Relaxed crystal structures

Sc2AgZn (Fm-3m), relaxed in r2SCAN:
{"group": "Fm-3m", "cell": {"a": 6.757}, "sites": [["Sc", "8c", 0.25, 0.25, 0.25], ["Ag", "4a", 0, 0, 0], ["Zn", "4b", 0.5, 0.5, 0.5]]}

Zr2AgZn (Fm-3m), relaxed in r2SCAN:
{"group": "Fm-3m", "cell": {"a": 6.786}, "sites": [["Zr", "8c", 0.25, 0.25, 0.25], ["Ag", "4a", 0, 0, 0], ["Zn", "4b", 0.5, 0.5, 0.5]]}

Lu2AgZn (Fm-3m), relaxed in r2SCAN:
{"group": "Fm-3m", "cell": {"a": 7.008}, "sites": [["Lu", "8c", 0.25, 0.25, 0.25], ["Ag", "4a", 0, 0, 0], ["Zn", "4b", 0.5, 0.5, 0.5]]}

Sc2AgZn (P4/mmm), relaxed in r2SCAN:
{"group": "P4/mmm", "cell": {"a": 3.379, "c": 6.715}, "sites": [["Sc", "2g", 0, 0, 0.258], ["Ag", "1c", 0.5, 0.5, 0], ["Zn", "1d", 0.5, 0.5, 0.5]]}

AgZnTe2 (I-42d), relaxed in r2SCAN:
{"group": "I-42d", "cell": {"a": 6.287, "c": 12.035}, "sites": [["Ag", "4a", 0, 0, 0], ["Zn", "4b", 0, 0, 0.5], ["Te", "8d", 0.265, 0.25, 0.125]]}

ThAgZn (P63/mmc), relaxed in r2SCAN:
{"group": "P6_3/mmc", "cell": {"a": 4.729, "c": 6.839}, "sites": [["Th", "2a", 0, 0, 0], ["Ag", "2c", "1/3", "2/3", 0.25], ["Zn", "2d", "1/3", "2/3", 0.75]]}

Sc3Ag2Zn2 (I4/mmm), relaxed in r2SCAN:
{"group": "I4/mmm", "cell": {"a": 3.425, "c": 22.107}, "sites": [["Sc", "2a", 0, 0, 0], ["Sc", "4e", 0, 0, 0.1451], ["Ag", "4e", 0, 0, 0.2845], ["Zn", "4e", 0, 0, 0.4256]]}

Sc4Ag3Zn3 (P4/mmm), relaxed in r2SCAN:
{"group": "P4/mmm", "cell": {"a": 3.381, "c": 16.14}, "sites": [["Sc", "2g", 0, 0, 0.1012], ["Sc", "2g", 0, 0, 0.3028], ["Ag", "2h", 0.5, 0.5, 0.4053], ["Ag", "1b", 0, 0, 0.5], ["Zn", "1c", 0.5, 0.5, 0], ["Zn", "2h", 0.5, 0.5, 0.201]]}

Zr3Ag2Zn2 (I4/mmm), relaxed in r2SCAN:
{"group": "I4/mmm", "cell": {"a": 3.455, "c": 21.786}, "sites": [["Zr", "2a", 0, 0, 0], ["Zr", "4e", 0, 0, 0.1431], ["Ag", "4e", 0, 0, 0.2832], ["Zn", "4e", 0, 0, 0.4278]]}

Lu3Ag2Zn2 (I4/mmm), relaxed in r2SCAN:
{"group": "I4/mmm", "cell": {"a": 3.535, "c": 22.885}, "sites": [["Lu", "2a", 0, 0, 0], ["Lu", "4e", 0, 0, 0.1468], ["Ag", "4e", 0, 0, 0.2819], ["Zn", "4e", 0, 0, 0.4252]]}

Sc3Ag2Zn2 (I4mm), relaxed in r2SCAN:
{"group": "I4mm", "cell": {"a": 3.399, "c": 22.488}, "sites": [["Sc", "2a", 0, 0, 0], ["Sc", "2a", 0, 0, 0.1423], ["Sc", "2a", 0, 0, 0.8485], ["Ag", "2a", 0, 0, 0.7164], ["Ag", "2a", 0, 0, 0.4223], ["Zn", "2a", 0, 0, 0.5742], ["Zn", "2a", 0, 0, 0.2775]]}

Sc3Ag2Zn2 (Immm), relaxed in r2SCAN:
{"group": "Immm", "cell": {"a": 3.236, "b": 4.497, "c": 18.378}, "sites": [["Sc", "2a", 0, 0, 0], ["Sc", "4j", 0.5, 0, 0.3061], ["Ag", "4j", 0.5, 0, 0.1431], ["Zn", "4i", 0, 0, 0.4346]]}

Sc3Ag2Zn2 (C2/m), relaxed in r2SCAN:
{"group": "I2/m", "cell": {"a": 3.235, "b": 4.504, "c": 18.347, "beta": 92.6}, "sites": [["Sc", "2a", 0, 0, 0], ["Sc", "4i", 0.4795, 0, 0.3063], ["Ag", "4i", 0.5224, 0, 0.1434], ["Zn", "4i", -0.0016, 0, 0.4346]]}
